Relaxed structures: P4/nmm LaCuOS(102) on P-4m2 AlGaAs2(100) [zincblende (110)]

1 cell of LaCuOS(102) on 2 of AlGaAs2(100), with [010] along [010]; the film is strained by +0.8% and −2.2% in the plane and +0.8% along its normal. The learned potential PET-MAD placed the film on the substrate, for up to three pairs of terminations. DFT then relaxed up to 6 Å on each side of the interface, with the rest of the substrate held and the rest of the film rigid, and the same atoms of each slab alone.

The interface (12 Al, 24 As, 14 Cu, 12 Ga, 14 La, 14 O and 14 S atoms), relaxed in r2SCAN+rVV10:
104
Lattice="3.9959 0 0 0 11.3438 0 0 0 57.6" pbc="T T F"
As 1.995 4.082 7.166
As 1.995 9.754 7.166
Ga 3.993 5.254 7.858
Ga 3.993 10.925 7.858
Al 1.998 2.847 9.297
Al 1.998 8.518 9.297
As 3.994 1.431 9.415
As 3.994 7.103 9.415
As 2.001 4.216 11.37
Ga 0.004 5.654 11.413
As 2.001 9.888 11.37
Ga 0.004 11.325 11.413
As 0 1.421 13.391
Al 1.998 2.836 13.391
As 0 7.093 13.391
Al 1.998 8.508 13.391
Ga 0 0 15.389
As 1.998 4.251 15.389
Ga 0 5.672 15.389
As 1.998 9.923 15.389
As 0 1.421 17.387
Al 1.998 2.836 17.387
As 0 7.093 17.387
Al 1.998 8.508 17.387
Ga 0 0 19.385
As 1.998 4.251 19.385
Ga 0 5.672 19.385
As 1.998 9.923 19.385
As 0 1.421 21.383
Al 1.998 2.836 21.383
As 0 7.093 21.383
Al 1.998 8.508 21.383
Ga 0 0 23.381
As 1.998 4.251 23.381
Ga 0 5.672 23.381
As 1.998 9.923 23.381
As 0.002 7.135 25.341
As 0.002 1.368 25.406
Al 2 2.795 25.368
Al 2 8.545 25.398
As 2.002 4.283 27.301
Ga 0.004 5.69 27.292
Ga 0.004 0.015 27.48
As 2.002 9.905 27.483
Al 2.002 8.068 29.101
Al 2.006 2.917 29.303
As 0.008 1.446 29.431
As 0.004 6.777 29.481
O 2.007 3.608 30.961
Cu 2.014 8.997 31.905
La 2.009 1.157 32.027
La 0.009 4.497 32.024
S 2.007 6.753 32.291
S 0.015 10.016 32.323
O 0.011 2.29 32.78
Cu 0.011 7.711 33.173
O 2.011 0.858 34.312
Cu 2.017 6.462 34.575
S 2.012 4.171 34.908
La 2.012 9.94 35.046
La 0.013 1.808 35.181
S 0.015 7.491 35.5
O 0.014 10.905 35.848
Cu 0.017 5.139 35.873
Cu 2.013 3.889 37.322
O 2.012 9.554 37.339
S 2.013 1.585 37.865
La 2.014 7.305 37.935
La 0.014 10.468 38.193
S 0.013 4.838 38.261
Cu 0.015 2.529 38.809
O 0.015 8.213 38.788
Cu 2.013 1.238 40.238
O 2.012 6.903 40.255
S 2.013 10.278 40.781
La 2.014 4.654 40.85
La 0.014 7.817 41.109
S 0.013 2.187 41.177
O 0.015 5.562 41.704
Cu 0.015 11.222 41.725
O 2.012 4.252 43.171
Cu 2.013 9.931 43.154
S 2.013 7.627 43.697
La 2.014 2.003 43.767
La 0.014 5.166 44.025
S 0.013 10.88 44.093
O 0.015 2.911 44.62
Cu 0.015 8.571 44.641
O 2.012 1.573 46.075
Cu 2.016 7.274 46.086
S 2.016 4.96 46.536
La 2.012 10.656 46.641
La 0.012 2.509 46.911
S 0.019 8.244 47.004
O 0.015 0.224 47.52
Cu 0.015 5.944 47.535
Cu 2.012 4.745 48.871
O 2.013 10.251 48.997
S 2.016 2.314 49.62
La 2.011 8.033 49.718
La 0.013 11.167 49.773
Cu 0.018 3.41 49.904
S 0.014 5.686 49.873
O 0.017 8.954 50.492

The strained slab of P4/nmm LaCuOS(102) alone (14 Cu, 14 La, 14 O and 14 S atoms), relaxed in r2SCAN+rVV10:
56
Lattice="3.9959 0 0 0 11.3438 0 0 0 33.6" pbc="T T F"
O 2.019 3.49 7.252
Cu 2.02 9.065 7.848
S 2.019 6.789 7.886
La 2.019 1.277 7.992
La 0.021 4.419 8.039
S 0.021 10.147 8.106
O 0.021 2.201 8.753
Cu 0.021 7.721 8.862
O 2.019 0.89 10.243
Cu 2.019 6.504 10.212
S 2.019 4.214 10.761
La 2.018 9.944 10.86
La 0.021 1.808 11.125
S 0.021 7.497 11.221
Cu 0.021 5.186 11.682
O 0.02 10.886 11.695
Cu 2.019 3.876 13.142
O 2.018 9.541 13.159
S 2.019 1.572 13.685
La 2.02 7.292 13.754
La 0.02 10.455 14.012
S 0.02 4.825 14.081
Cu 0.021 2.516 14.628
O 0.021 8.2 14.608
Cu 2.019 1.225 16.058
O 2.018 6.89 16.075
S 2.019 10.265 16.601
La 2.02 4.641 16.67
La 0.02 7.804 16.928
S 0.02 2.174 16.997
O 0.021 5.549 17.524
Cu 0.021 11.209 17.544
O 2.018 4.239 18.991
Cu 2.019 9.918 18.974
S 2.019 7.614 19.517
La 2.02 1.99 19.586
La 0.02 5.153 19.844
S 0.02 10.867 19.913
O 0.021 2.898 20.44
Cu 0.021 8.558 20.46
O 2.018 1.56 21.895
Cu 2.023 7.261 21.906
S 2.022 4.947 22.355
La 2.019 10.643 22.461
La 0.018 2.496 22.731
S 0.026 8.231 22.823
O 0.021 0.211 23.34
Cu 0.021 5.931 23.354
Cu 2.018 4.732 24.691
O 2.019 10.238 24.816
S 2.022 2.301 25.439
La 2.017 8.02 25.537
La 0.02 11.154 25.593
Cu 0.024 3.397 25.724
S 0.02 5.673 25.692
O 0.023 8.941 26.311

The interface (12 Al, 24 As, 14 Cu, 12 Ga, 14 La, 14 O and 14 S atoms), relaxed in r2SCAN+rVV10:
104
Lattice="3.9959 0 0 0 11.3438 0 0 0 57.6" pbc="T T F"
As 3.987 1.241 7.129
As 3.987 6.913 7.129
Al 1.989 2.427 7.786
Al 1.989 8.099 7.786
Ga 0 0.022 9.276
Ga 0 5.694 9.276
As 1.997 4.26 9.368
As 1.997 9.932 9.368
As 3.993 1.405 11.343
As 3.993 7.076 11.343
Al 1.996 2.828 11.368
Al 1.996 8.499 11.368
Ga 0 0 13.353
As 1.998 4.251 13.353
Ga 0 5.672 13.353
As 1.998 9.923 13.353
As 0 1.421 15.351
Al 1.998 2.836 15.351
As 0 7.093 15.351
Al 1.998 8.508 15.351
Ga 0 0 17.349
As 1.998 4.251 17.349
Ga 0 5.672 17.349
As 1.998 9.923 17.349
As 0 1.421 19.347
Al 1.998 2.836 19.347
As 0 7.093 19.347
Al 1.998 8.508 19.347
Ga 0 0 21.345
As 1.998 4.251 21.345
Ga 0 5.672 21.345
As 1.998 9.923 21.345
As 0 1.421 23.343
Al 1.998 2.836 23.343
As 0 7.093 23.343
Al 1.998 8.508 23.343
Ga 0.002 0.011 25.334
Ga 0.002 5.644 25.336
As 2 9.94 25.324
As 1.999 4.215 25.366
As 0.003 7.116 27.297
Al 2.001 8.524 27.315
As 0.003 1.408 27.383
Al 2.001 2.846 27.422
Ga 0.003 10.909 28.957
Ga 0.005 5.656 29.235
As 2.003 4.203 29.421
As 2.001 9.671 29.48
O 0.006 6.4 31.02
Cu 0.01 0.466 31.964
La 2.004 7.287 32.04
La 0.006 3.985 32.054
S 2.007 1.489 32.35
S 0.006 9.546 32.292
O 2.005 5.084 32.805
Cu 2.005 10.512 33.171
O 0.007 3.659 34.333
Cu 0.009 9.254 34.578
S 0.007 6.963 34.929
La 0.008 1.392 35.057
La 2.005 4.603 35.209
S 2.006 10.284 35.505
O 2.006 2.356 35.868
Cu 2.005 7.937 35.883
Cu 0.009 6.679 37.336
O 0.008 1 37.353
S 0.008 4.375 37.879
La 0.009 10.095 37.948
La 2.005 1.915 38.206
S 2.005 7.628 38.275
Cu 2.006 5.319 38.822
O 2.007 11.003 38.802
Cu 0.009 4.028 40.252
O 0.008 9.693 40.269
S 0.008 1.724 40.795
La 0.009 7.444 40.864
La 2.005 10.607 41.122
S 2.005 4.977 41.191
Cu 2.006 2.668 41.738
O 2.007 8.352 41.718
Cu 0.009 1.377 43.168
O 0.008 7.042 43.185
S 0.008 10.417 43.711
La 0.009 4.793 43.78
La 2.005 7.956 44.038
S 2.005 2.326 44.107
O 2.007 5.701 44.634
Cu 2.006 0.017 44.654
O 0.008 4.363 46.089
Cu 0.012 10.064 46.1
S 0.012 7.75 46.549
La 0.008 2.103 46.655
La 2.004 5.299 46.925
S 2.011 11.034 47.017
O 2.007 3.015 47.533
Cu 2.007 8.734 47.548
Cu 0.008 7.535 48.885
O 0.009 1.697 49.01
S 0.011 5.104 49.633
La 0.007 10.823 49.731
La 2.005 2.614 49.787
Cu 2.009 6.2 49.918
S 2.006 8.476 49.886
O 2.009 0.4 50.505
